Relaxed structures from a DFT study of Co-Si divacancy in CoSi (P213)

They can include metastable forms and reference structures, such as a clean host or a free molecule. Learned potentials proposed many of the starting structures, and made any amorphous part.

A periodic cell (63 Co and 63 Si atoms, net moment 3.4 μB), relaxed in r2SCAN:
126
Lattice="8.7646 8.7646 0 8.7646 0 8.7646 8.7646 -8.7646 0" pbc="T T T"
Si 10.247 -5.93 0.621
Co 9.389 -3.759 0.633
Co 5.003 -3.737 0.631
Co 13.796 -3.735 0.632
Co 5.043 0.635 0.632
Co 9.4 0.637 0.634
Co 13.754 0.629 0.639
Co 9.402 5.018 0.642
Si 5.881 -1.505 0.67
Si 10.264 -1.512 0.679
Si 14.648 -1.494 0.679
Si 5.894 2.881 0.68
Si 10.27 2.88 0.69
Si 14.638 2.887 0.696
Si 10.234 7.324 0.657
Co 8.158 -5.993 1.547
Co 12.521 -5.938 1.547
Si 7.258 -3.706 1.494
Si 11.638 -3.71 1.494
Co 3.747 -1.551 1.55
Co 8.124 -1.561 1.548
Co 16.915 -1.522 1.533
Si 2.895 0.678 1.483
Si 7.264 0.685 1.505
Si 11.632 0.692 1.506
Si 16.04 0.662 1.477
Si 7.263 5.075 1.504
Si 11.629 5.079 1.506
Co 12.503 -1.561 1.555
Co 8.125 2.835 1.55
Co 12.5 2.834 1.561
Co 10.308 -5.032 2.801
Co 14.703 -5.016 2.828
Co 5.938 -0.638 2.825
Co 10.327 -0.637 2.815
Co 14.695 -0.635 2.826
Co 19.084 -0.605 2.792
Co 10.321 3.744 2.837
Co 14.708 3.747 2.824
Si 9.452 -2.875 2.877
Si 13.832 -2.874 2.876
Si 5.072 1.505 2.878
Si 9.452 1.513 2.862
Si 13.825 1.503 2.881
Si 18.212 1.494 2.88
Si 9.454 5.895 2.874
Si 13.832 5.892 2.874
Co 11.592 -7.215 3.738
Si 12.455 -5.065 3.688
Co 11.588 -2.828 3.737
Co 15.98 -2.818 3.736
Si 8.074 -0.693 3.695
Si 12.454 -0.681 3.7
Si 16.85 -0.672 3.68
Co 15.968 1.555 3.747
Si 8.081 3.693 3.702
Si 12.451 3.688 3.712
Si 16.846 3.698 3.69
Co 11.59 5.947 3.744
Si 12.465 8.081 3.696
Co 7.213 -2.821 3.752
Co 7.211 1.548 3.752
Co 11.582 1.549 3.763
Co 13.787 -8.132 5.022
Co 9.402 -3.74 5.017
Co 13.773 -3.738 5.021
Co 18.171 -3.748 5.018
Co 9.414 0.605 4.955
Co 13.76 0.633 5.032
Co 18.172 0.634 5.022
Co 13.787 5.022 5.015
Si 14.656 -5.889 5.072
Si 10.311 -1.466 5.112
Si 14.65 -1.503 5.065
Si 19.033 -1.511 5.07
Si 10.247 2.827 5.126
Si 14.647 2.875 5.068
Si 19.035 2.882 5.057
Si 14.666 7.272 5.072
Co 12.503 -5.926 5.929
Co 16.866 -5.92 5.912
Si 11.627 -3.675 5.894
Si 16.023 -3.702 5.885
Co 16.893 -1.559 5.928
Co 21.276 -1.554 5.934
Si 16.023 0.683 5.88
Si 20.407 0.686 5.883
Co 12.511 2.815 5.949
Co 16.895 2.832 5.932
Si 11.645 5.062 5.884
Si 16.031 5.091 5.892
Co 8.192 -1.523 5.996
Co 12.492 -1.541 5.959
Si 11.543 0.635 5.984
Si 7.341 0.703 5.95
Co 14.699 -5.017 7.214
Co 19.095 -5.016 7.205
Co 14.71 -0.64 7.203
Co 19.079 -0.641 7.207
Co 23.466 -0.632 7.201
Si 22.575 1.503 7.25
Co 19.087 3.746 7.212
Co 14.716 3.757 7.205
Si 13.828 -2.873 7.261
Si 18.209 -2.89 7.258
Si 13.856 1.507 7.251
Si 18.213 1.505 7.256
Si 13.843 5.896 7.254
Si 18.222 5.885 7.264
Co 9.485 1.17 7.36
Si 12.397 -0.643 8.046
Si 16.888 -5.162 8.057
Co 11.551 -2.776 8.133
Co 15.976 -2.841 8.129
Co 20.357 -2.83 8.125
Si 16.844 -0.694 8.075
Si 21.217 -0.687 8.073
Co 15.985 1.557 8.122
Co 20.352 1.558 8.122
Si 12.477 3.708 8.074
Si 16.848 3.707 8.075
Si 21.224 3.7 8.077
Co 15.991 5.974 8.128
Si 16.887 8.187 8.146
Co 15.89 -7.215 8.167
Co 11.665 1.547 8.156

A periodic cell (63 Co and 63 Si atoms, net moment 3.3 μB), relaxed in r2SCAN:
126
Lattice="8.7646 8.7646 0 8.7646 0 8.7646 8.7646 -8.7646 0" pbc="T T T"
Si 10.24 -5.917 0.601
Co 5.019 -3.757 0.632
Co 9.382 -3.747 0.638
Co 13.785 -3.74 0.632
Co 5.039 0.639 0.648
Co 9.4 0.636 0.64
Co 13.79 0.647 0.625
Si 14.707 2.81 0.624
Co 9.393 5.016 0.641
Si 5.887 -1.51 0.687
Si 10.266 -1.506 0.686
Si 14.659 -1.485 0.672
Si 5.892 2.88 0.685
Si 10.269 2.878 0.694
Si 10.234 7.312 0.659
Si 16.021 0.687 1.399
Co 8.139 -6.02 1.506
Si 7.254 -3.706 1.494
Si 11.635 -3.706 1.496
Co 16.893 -1.526 1.534
Si 2.892 0.678 1.497
Si 7.264 0.688 1.512
Si 11.635 0.688 1.512
Si 7.253 5.076 1.503
Si 11.635 5.074 1.505
Co 12.516 -5.947 1.551
Co 3.753 -1.558 1.56
Co 8.126 -1.556 1.556
Co 12.511 -1.549 1.553
Co 8.125 2.832 1.556
Co 12.516 2.823 1.554
Co 10.303 -5.048 2.791
Co 14.698 -5.02 2.83
Co 5.94 -0.636 2.834
Co 10.319 -0.638 2.833
Co 14.692 -0.629 2.824
Co 19.083 -0.608 2.786
Co 10.321 3.748 2.834
Co 14.715 3.732 2.803
Si 9.447 -2.888 2.87
Si 13.829 -2.874 2.875
Si 5.074 1.504 2.894
Si 9.453 1.511 2.881
Si 13.833 1.505 2.878
Si 18.21 1.487 2.883
Si 9.447 5.898 2.869
Si 13.835 5.878 2.872
Co 11.595 -7.223 3.749
Si 12.453 -5.073 3.692
Co 7.208 -2.832 3.746
Co 11.589 -2.839 3.736
Co 15.973 -2.812 3.736
Si 8.075 -0.689 3.705
Si 12.453 -0.683 3.708
Si 16.844 -0.663 3.668
Co 15.975 1.553 3.743
Si 8.076 3.706 3.692
Si 12.459 3.694 3.695
Si 16.846 3.688 3.679
Co 11.585 5.951 3.744
Si 12.47 8.082 3.706
Co 7.225 1.557 3.77
Co 11.583 1.559 3.761
Co 13.798 -8.127 5.044
Co 9.402 -3.757 5.01
Co 13.78 -3.751 5.023
Co 18.158 -3.747 5.013
Co 9.385 0.629 5.013
Co 13.764 0.641 5.028
Co 18.172 0.63 5.026
Co 13.785 5.017 5.014
Si 14.656 -5.897 5.088
Si 10.274 -1.508 5.07
Si 14.641 -1.501 5.065
Si 19.03 -1.507 5.07
Si 10.25 2.851 5.125
Si 14.652 2.875 5.062
Si 19.033 2.869 5.059
Si 14.665 7.266 5.08
Co 12.504 -5.934 5.942
Co 16.871 -5.922 5.926
Si 11.637 -3.699 5.889
Si 16.018 -3.698 5.883
Co 12.494 -1.556 5.949
Co 16.886 -1.552 5.927
Co 21.282 -1.553 5.941
Si 11.591 0.722 5.946
Si 16.019 0.682 5.882
Si 20.419 0.686 5.902
Co 12.514 2.832 5.945
Co 16.891 2.824 5.931
Si 11.642 5.071 5.882
Si 16.026 5.067 5.884
Co 8.148 -1.557 5.952
Si 7.341 0.717 5.994
Co 14.711 -5.031 7.231
Co 19.089 -4.972 7.203
Co 10.303 -0.642 7.237
Co 14.698 -0.639 7.21
Co 19.079 -0.642 7.212
Co 23.497 -0.604 7.217
Co 14.706 3.75 7.208
Co 19.079 3.741 7.209
Si 13.828 -2.874 7.261
Si 18.197 -2.881 7.263
Si 13.839 1.505 7.259
Si 18.212 1.503 7.261
Si 22.633 1.54 7.303
Si 13.835 5.889 7.258
Si 18.212 5.88 7.264
Co 17.9 -7.277 7.712
Si 16.825 -5.16 8.088
Co 11.584 -2.826 8.134
Co 15.97 -2.83 8.129
Co 20.355 -2.823 8.132
Si 12.452 -0.681 8.093
Si 16.84 -0.688 8.078
Si 21.23 -0.682 8.074
Co 15.978 1.553 8.125
Co 20.35 1.554 8.135
Si 12.459 3.694 8.08
Si 16.842 3.697 8.078
Si 21.217 3.696 8.087
Co 15.977 5.955 8.122
Si 16.908 8.15 8.126
Co 11.638 1.529 8.168

A periodic cell (63 Co and 63 Si atoms, net moment 3.6 μB), relaxed in r2SCAN:
126
Lattice="8.7646 8.7646 0 8.7646 0 8.7646 8.7646 -8.7646 0" pbc="T T T"
Si 10.207 -5.938 0.596
Co 5.027 -3.754 0.614
Co 9.391 -3.745 0.607
Co 13.791 -3.722 0.62
Co 5.012 0.647 0.629
Co 9.403 0.648 0.622
Co 13.806 0.66 0.61
Si 14.719 2.823 0.611
Co 9.408 5.031 0.627
Co 9.403 -8.17 0.686
Si 5.887 -1.502 0.672
Si 10.269 -1.496 0.669
Si 14.68 -1.47 0.669
Si 5.89 2.893 0.669
Si 10.275 2.889 0.677
Si 10.282 7.273 0.684
Si 16.005 0.732 1.447
Co 8.107 -5.947 1.514
Co 12.52 -5.944 1.533
Si 7.259 -3.699 1.475
Si 11.639 -3.699 1.482
Co 8.13 -1.55 1.537
Co 12.521 -1.538 1.535
Si 2.872 0.686 1.504
Si 7.264 0.699 1.491
Si 11.644 0.697 1.492
Co 8.126 2.848 1.536
Co 12.526 2.829 1.538
Si 7.26 5.09 1.488
Si 11.654 5.07 1.497
Co 3.756 -1.553 1.552
Co 16.901 -1.541 1.563
Co 10.311 -5.029 2.778
Co 14.702 -5.007 2.812
Co 5.94 -0.621 2.812
Co 10.328 -0.627 2.809
Co 14.698 -0.613 2.821
Co 19.093 -0.644 2.838
Co 14.711 3.748 2.804
Co 10.327 3.753 2.819
Si 9.451 -2.878 2.853
Si 13.835 -2.862 2.863
Si 5.071 1.518 2.878
Si 9.456 1.523 2.85
Si 13.833 1.522 2.875
Si 18.214 1.504 2.859
Si 9.457 5.893 2.868
Si 13.84 5.886 2.863
Co 11.598 -7.202 3.74
Si 12.458 -5.06 3.677
Co 7.212 -2.817 3.736
Co 11.592 -2.827 3.72
Co 15.976 -2.812 3.735
Si 8.074 -0.679 3.675
Si 12.458 -0.674 3.691
Si 16.84 -0.661 3.684
Co 7.225 1.574 3.735
Co 11.585 1.57 3.736
Co 15.972 1.571 3.744
Si 8.084 3.717 3.678
Si 12.46 3.703 3.687
Si 16.848 3.703 3.678
Co 11.598 5.947 3.741
Si 12.474 8.09 3.694
Co 13.797 -8.114 5.019
Co 9.405 -3.742 4.998
Co 13.784 -3.739 5.01
Co 18.169 -3.741 5.014
Si 10.275 -1.493 5.048
Co 9.375 0.634 4.963
Co 13.759 0.653 5.02
Co 18.17 0.652 5.012
Si 19.036 2.885 5.049
Co 13.786 5.025 5.01
Si 14.663 -5.881 5.067
Si 14.646 -1.49 5.057
Si 19.037 -1.494 5.065
Si 10.236 2.839 5.112
Si 14.649 2.89 5.059
Si 14.668 7.283 5.063
Co 12.514 -5.923 5.929
Co 16.876 -5.908 5.891
Si 11.64 -3.692 5.871
Si 16.025 -3.692 5.877
Co 12.499 -1.555 5.932
Co 8.153 -1.536 5.932
Co 16.886 -1.537 5.921
Co 21.296 -1.539 5.938
Si 11.572 0.729 5.902
Si 16.021 0.697 5.877
Si 20.422 0.701 5.887
Si 7.327 0.757 5.934
Co 16.894 2.841 5.925
Si 11.646 5.084 5.876
Si 16.029 5.082 5.873
Co 12.502 2.833 5.956
Co 14.725 -5.034 7.218
Co 19.083 -4.975 7.183
Si 13.84 -2.871 7.244
Si 18.197 -2.866 7.25
Co 10.32 -0.633 7.191
Co 14.698 -0.627 7.202
Co 19.087 -0.628 7.199
Co 23.522 -0.567 7.202
Si 18.217 1.516 7.245
Co 14.708 3.764 7.201
Co 19.084 3.754 7.197
Si 13.842 5.904 7.25
Si 18.219 5.894 7.249
Si 13.842 1.516 7.252
Si 22.647 1.553 7.285
Si 16.886 8.156 8.05
Si 16.85 -5.198 8.055
Co 11.595 -2.815 8.117
Co 15.972 -2.819 8.115
Co 20.353 -2.817 8.121
Si 12.454 -0.677 8.069
Si 16.842 -0.677 8.066
Si 21.238 -0.668 8.065
Co 11.604 1.55 8.132
Co 15.978 1.565 8.115
Co 20.358 1.565 8.12
Si 12.451 3.708 8.077
Si 16.846 3.713 8.068
Si 21.227 3.702 8.07
Co 15.985 5.972 8.104

A periodic cell (63 Co and 63 Si atoms, net moment 3.3 μB), relaxed in r2SCAN:
126
Lattice="8.7646 8.7646 0 8.7646 0 8.7646 8.7646 -8.7646 0" pbc="T T T"
Si 10.213 -5.937 0.579
Co 9.388 -3.786 0.59
Co 5.016 -3.741 0.637
Co 13.795 -3.737 0.622
Co 5.049 0.636 0.644
Co 9.403 0.636 0.64
Co 13.755 0.628 0.641
Co 9.399 5.022 0.637
Si 10.235 7.315 0.65
Si 5.9 -1.518 0.682
Si 10.267 -1.515 0.678
Si 14.653 -1.493 0.674
Si 5.896 2.886 0.669
Si 10.268 2.881 0.688
Si 14.637 2.89 0.695
Co 12.529 -5.941 1.54
Si 7.258 -3.708 1.497
Si 11.63 -3.725 1.47
Co 8.137 -1.571 1.549
Co 12.498 -1.567 1.546
Co 16.911 -1.524 1.535
Si 2.913 0.672 1.508
Si 7.273 0.687 1.508
Si 11.63 0.691 1.512
Si 16.05 0.65 1.464
Si 7.262 5.079 1.498
Si 11.629 5.08 1.506
Co 8.144 -5.987 1.558
Co 3.756 -1.563 1.559
Co 8.128 2.836 1.551
Co 12.498 2.834 1.561
Co 10.303 -5.036 2.786
Co 14.697 -5.015 2.815
Co 5.945 -0.638 2.824
Co 10.321 -0.636 2.828
Co 14.688 -0.635 2.825
Co 19.086 -0.607 2.782
Co 14.702 3.746 2.829
Co 10.318 3.755 2.831
Si 9.45 -2.887 2.87
Si 13.83 -2.874 2.865
Si 5.073 1.504 2.881
Si 9.453 1.523 2.886
Si 13.824 1.505 2.878
Si 18.214 1.493 2.872
Si 9.45 5.897 2.869
Si 13.829 5.886 2.888
Co 11.593 -7.219 3.738
Si 12.449 -5.066 3.677
Co 7.211 -2.827 3.748
Co 11.585 -2.836 3.727
Co 15.981 -2.815 3.737
Si 8.078 -0.691 3.698
Si 12.45 -0.682 3.704
Si 16.849 -0.673 3.676
Co 15.967 1.548 3.744
Si 8.075 3.706 3.694
Si 12.445 3.701 3.707
Si 16.839 3.695 3.69
Si 12.465 8.067 3.705
Co 7.213 1.554 3.752
Co 11.577 1.57 3.766
Co 11.578 5.941 3.757
Co 13.784 -8.135 5.022
Co 18.186 -3.757 5.032
Co 9.403 -3.749 5.009
Co 13.775 -3.74 5.007
Co 9.386 0.623 4.997
Co 13.758 0.649 5.03
Co 18.172 0.633 5.017
Co 13.773 5.015 5.025
Si 14.636 -5.883 5.055
Si 10.278 -1.506 5.068
Si 14.647 -1.499 5.061
Si 19.038 -1.505 5.07
Si 14.654 2.878 5.066
Si 19.033 2.876 5.053
Si 14.661 7.263 5.08
Si 10.262 2.882 5.199
Co 12.498 -5.931 5.921
Co 16.846 -5.887 5.885
Si 11.637 -3.693 5.882
Si 16.027 -3.699 5.884
Co 12.508 -1.556 5.944
Co 16.898 -1.554 5.925
Co 21.269 -1.571 5.946
Si 7.306 0.714 5.938
Si 11.592 0.731 5.947
Si 16.024 0.682 5.881
Si 20.409 0.681 5.884
Co 16.895 2.827 5.931
Si 11.579 5.001 5.948
Si 16.032 5.085 5.89
Co 8.152 -1.537 5.959
Co 12.495 2.845 5.959
Co 14.692 -5.021 7.203
Si 18.249 -2.923 7.22
Co 10.349 -0.668 7.236
Co 14.714 -0.644 7.209
Co 19.086 -0.638 7.209
Co 23.478 -0.626 7.209
Co 19.082 3.746 7.205
Co 14.723 3.754 7.2
Si 13.841 -2.88 7.254
Si 13.853 1.506 7.255
Si 18.215 1.505 7.258
Si 22.57 1.502 7.25
Si 13.857 5.899 7.251
Si 18.219 5.888 7.261
Co 9.468 1.603 7.384
Si 16.889 -5.163 8.041
Si 12.451 3.728 8.039
Co 20.34 -2.855 8.11
Co 11.598 -2.83 8.131
Co 15.99 -2.845 8.122
Si 12.478 -0.692 8.092
Si 16.858 -0.702 8.072
Si 21.223 -0.689 8.074
Co 15.987 1.552 8.121
Co 20.351 1.556 8.125
Si 16.849 3.705 8.075
Si 21.222 3.698 8.076
Co 15.999 5.978 8.13
Si 16.955 8.233 8.123
Co 15.879 -7.208 8.17
Co 11.691 1.553 8.198
